Relaxed structures: Ra2MgSb2

In Ra2MgSb2, one Sb atom in 12 was replaced by Ge or Sn. All runs used one cell of 30 atoms, in which the atoms and the lattice relaxed.

Ra2MgSb2 (Ibam), relaxed in HSE06:
{"group": "Ibam", "cell": {"a": 7.609, "b": 14.695, "c": 7.2}, "sites": [["Mg", "4b", 0, 0.5, 0.25], ["Ra", "8j", 0.1884, 0.1409, 0.5], ["Sb", "8j", 0.2083, 0.3894, 0.5]]}

Ge substituting for Sb in Ra2MgSb2 (Ibam), 1 in 12, spin-polarized, relaxed in HSE06:
30
Lattice="3.8085 7.3313 3.5912 3.7909 -7.3231 3.593 7.5981 0.0109 -14.3671" pbc="T T T"
Mg 7.644 0.058 -12.511
Ra 9.939 -2.072 -10.768
Ge 9.212 1.57 -10.776
Mg 7.653 0.048 -9.042
Ra 8.958 -5.285 -7.184
Ra 12.893 -2.12 -7.16
Sb 9.203 -1.626 -7.193
Sb 6.031 1.63 -7.211
Sb 13.619 1.641 -7.159
Ra 9.974 2.063 -7.205
Sb 9.812 5.704 -7.188
Mg 7.606 0.002 -5.405
Ra 6.155 -5.251 -3.587
Ra 9.965 -2.058 -3.598
Sb 6.013 -1.608 -3.601
Sb 9.162 1.637 -3.594
Ra 5.234 2.078 -3.595
Ra 9.051 5.287 -3.62
Mg 7.593 0.007 -1.792
Sb 5.368 -5.69 0.006
Ra 5.219 -2.052 0.005
Sb 1.578 -1.611 0.004
Sb 9.177 -1.604 0.008
Sb 6.009 1.638 0.003
Ra 2.365 2.079 0.019
Ra 6.18 5.28 -0.001
Mg 7.587 0.022 1.806
Sb 5.983 -1.589 3.605
Ra 5.19 2.084 3.597
Mg 7.59 0.025 5.396

Ge substituting for Sb in Ra2MgSb2 (Ibam), 1 in 12, spin-polarized, relaxed in PBEsol (doubtful: it relaxed to a cell whose proportions differ from the given one's by over 8%):
30
Lattice="3.754 7.2536 3.5478 3.7552 -7.253 3.5454 7.5143 -0.0029 -14.1918" pbc="T T T"
Mg 7.556 0.041 -12.347
Ge 9.116 1.552 -10.651
Ra 9.841 -2.048 -10.64
Mg 7.565 0.049 -8.949
Ra 8.889 -5.226 -7.104
Ra 12.741 -2.146 -7.076
Sb 9.104 -1.621 -7.109
Sb 5.944 1.619 -7.12
Sb 13.445 1.611 -7.078
Ra 9.856 2.032 -7.137
Sb 9.672 5.621 -7.099
Mg 7.521 0.003 -5.337
Ra 9.854 -2.044 -3.557
Sb 5.93 -1.608 -3.556
Sb 9.08 1.625 -3.553
Ra 8.948 5.222 -3.578
Ra 6.099 -5.202 -3.547
Ra 5.168 2.05 -3.549
Mg 7.51 0 -1.772
Sb 5.334 -5.628 0.009
Ra 5.158 -2.045 0.004
Sb 1.564 -1.621 0.004
Sb 9.091 -1.609 0.005
Sb 5.929 1.625 0.002
Ra 2.334 2.044 0.04
Ra 6.098 5.218 0.002
Mg 7.503 0.014 1.783
Sb 5.913 -1.605 3.553
Ra 5.093 2.03 3.552
Mg 7.498 0.014 5.328

Ge substituting for Sb in Ra2MgSb2 (Ibam), 1 in 12, spin-polarized, relaxed in r2SCAN:
30
Lattice="3.814 7.3506 3.5992 3.8044 -7.3465 3.6009 7.6171 0.0066 -14.399" pbc="T T T"
Mg 7.661 0.054 -12.536
Ra 9.971 -2.082 -10.793
Ge 9.228 1.561 -10.803
Mg 7.673 0.048 -9.069
Ra 8.985 -5.294 -7.201
Ra 12.921 -2.155 -7.176
Sb 9.223 -1.626 -7.211
Sb 6.052 1.629 -7.229
Sb 13.657 1.633 -7.175
Ra 10.004 2.07 -7.224
Sb 9.834 5.721 -7.205
Mg 7.626 0.002 -5.416
Ra 6.182 -5.261 -3.595
Ra 9.995 -2.072 -3.605
Sb 6.032 -1.608 -3.608
Sb 9.184 1.633 -3.601
Ra 5.242 2.089 -3.603
Ra 9.069 5.292 -3.628
Mg 7.612 0.004 -1.795
Sb 5.384 -5.716 0.007
Ra 5.226 -2.071 0.005
Sb 1.574 -1.616 0.005
Sb 9.198 -1.607 0.008
Sb 6.027 1.633 0.005
Ra 2.375 2.087 0.021
Ra 6.196 5.286 0
Mg 7.607 0.019 1.81
Sb 6.003 -1.594 3.613
Ra 5.184 2.083 3.605
Mg 7.608 0.021 5.408

Sn substituting for Sb in Ra2MgSb2 (Ibam), 1 in 12, spin-polarized, relaxed in HSE06:
30
Lattice="3.8454 7.3772 3.6066 3.7704 -7.3395 3.6088 7.6133 0.0409 -14.4283" pbc="T T T"
Mg 7.634 0.052 -12.618
Ra 9.947 -2.065 -10.809
Sn 9.243 1.685 -10.81
Mg 7.625 0.02 -9.009
Ra 8.968 -5.293 -7.199
Ra 12.883 -1.969 -7.212
Sb 9.202 -1.628 -7.202
Sb 6.015 1.634 -7.211
Sb 13.64 1.7 -7.205
Ra 9.992 2.116 -7.182
Sb 9.86 5.764 -7.216
Mg 7.614 0.012 -5.415
Ra 6.13 -5.257 -3.604
Ra 9.979 -2.06 -3.609
Sb 6.024 -1.598 -3.606
Sb 9.186 1.655 -3.605
Ra 5.25 2.101 -3.613
Ra 9.079 5.325 -3.612
Mg 7.615 0.03 -1.803
Sb 5.346 -5.689 -0.011
Ra 5.239 -2.02 0.003
Sb 1.608 -1.585 -0.015
Sb 9.193 -1.586 0.006
Sb 6.04 1.673 -0.012
Ra 2.39 2.112 -0.031
Ra 6.216 5.325 -0.009
Mg 7.606 0.047 1.8
Sb 5.998 -1.551 3.609
Ra 5.295 2.171 3.6
Mg 7.619 0.058 5.406

Sn substituting for Sb in Ra2MgSb2 (Ibam), 1 in 12, spin-polarized, relaxed in PBEsol (doubtful: it relaxed to a cell whose proportions differ from the given one's by over 8%):
30
Lattice="3.7942 7.3009 3.5616 3.7334 -7.2677 3.558 7.536 0.0278 -14.2482" pbc="T T T"
Mg 7.545 0.026 -12.449
Ra 9.864 -2.028 -10.68
Sn 9.138 1.671 -10.682
Mg 7.533 0.017 -8.916
Ra 8.911 -5.22 -7.122
Ra 12.729 -1.979 -7.127
Sb 9.109 -1.612 -7.119
Sb 5.934 1.627 -7.118
Sb 13.48 1.678 -7.125
Ra 9.878 2.087 -7.113
Sb 9.719 5.68 -7.124
Mg 7.532 0.019 -5.346
Ra 6.081 -5.209 -3.567
Ra 9.873 -2.037 -3.567
Sb 5.944 -1.598 -3.562
Sb 9.112 1.646 -3.562
Ra 5.188 2.076 -3.563
Ra 8.978 5.259 -3.569
Mg 7.533 0.024 -1.785
Sb 5.317 -5.63 -0.01
Ra 5.182 -2.018 0
Sb 1.597 -1.598 -0.011
Sb 9.112 -1.589 -0.001
Sb 5.962 1.657 -0.012
Ra 2.358 2.073 -0.012
Ra 6.14 5.26 -0.005
Mg 7.53 0.039 1.774
Sb 5.937 -1.569 3.556
Ra 5.205 2.115 3.552
Mg 7.534 0.048 5.336

Sn substituting for Sb in Ra2MgSb2 (Ibam), 1 in 12, spin-polarized, relaxed in r2SCAN:
30
Lattice="3.8535 7.399 3.6153 3.7808 -7.3623 3.6171 7.6318 0.0394 -14.4623" pbc="T T T"
Mg 7.651 0.049 -12.645
Ra 9.98 -2.072 -10.835
Sn 9.258 1.683 -10.837
Mg 7.643 0.02 -9.034
Ra 8.995 -5.298 -7.218
Ra 12.907 -1.99 -7.229
Sb 9.22 -1.625 -7.22
Sb 6.034 1.632 -7.228
Sb 13.678 1.697 -7.224
Ra 10.021 2.127 -7.201
Sb 9.884 5.784 -7.233
Mg 7.633 0.014 -5.426
Ra 6.154 -5.267 -3.614
Ra 10.009 -2.072 -3.616
Sb 6.042 -1.598 -3.614
Sb 9.208 1.654 -3.612
Ra 5.256 2.114 -3.62
Ra 9.097 5.332 -3.62
Mg 7.634 0.029 -1.808
Sb 5.357 -5.712 -0.011
Ra 5.247 -2.036 0.003
Sb 1.605 -1.587 -0.014
Sb 9.212 -1.585 0.006
Sb 6.058 1.67 -0.011
Ra 2.399 2.121 -0.029
Ra 6.234 5.333 -0.008
Mg 7.625 0.047 1.804
Sb 6.02 -1.555 3.618
Ra 5.296 2.177 3.609
Mg 7.637 0.056 5.418
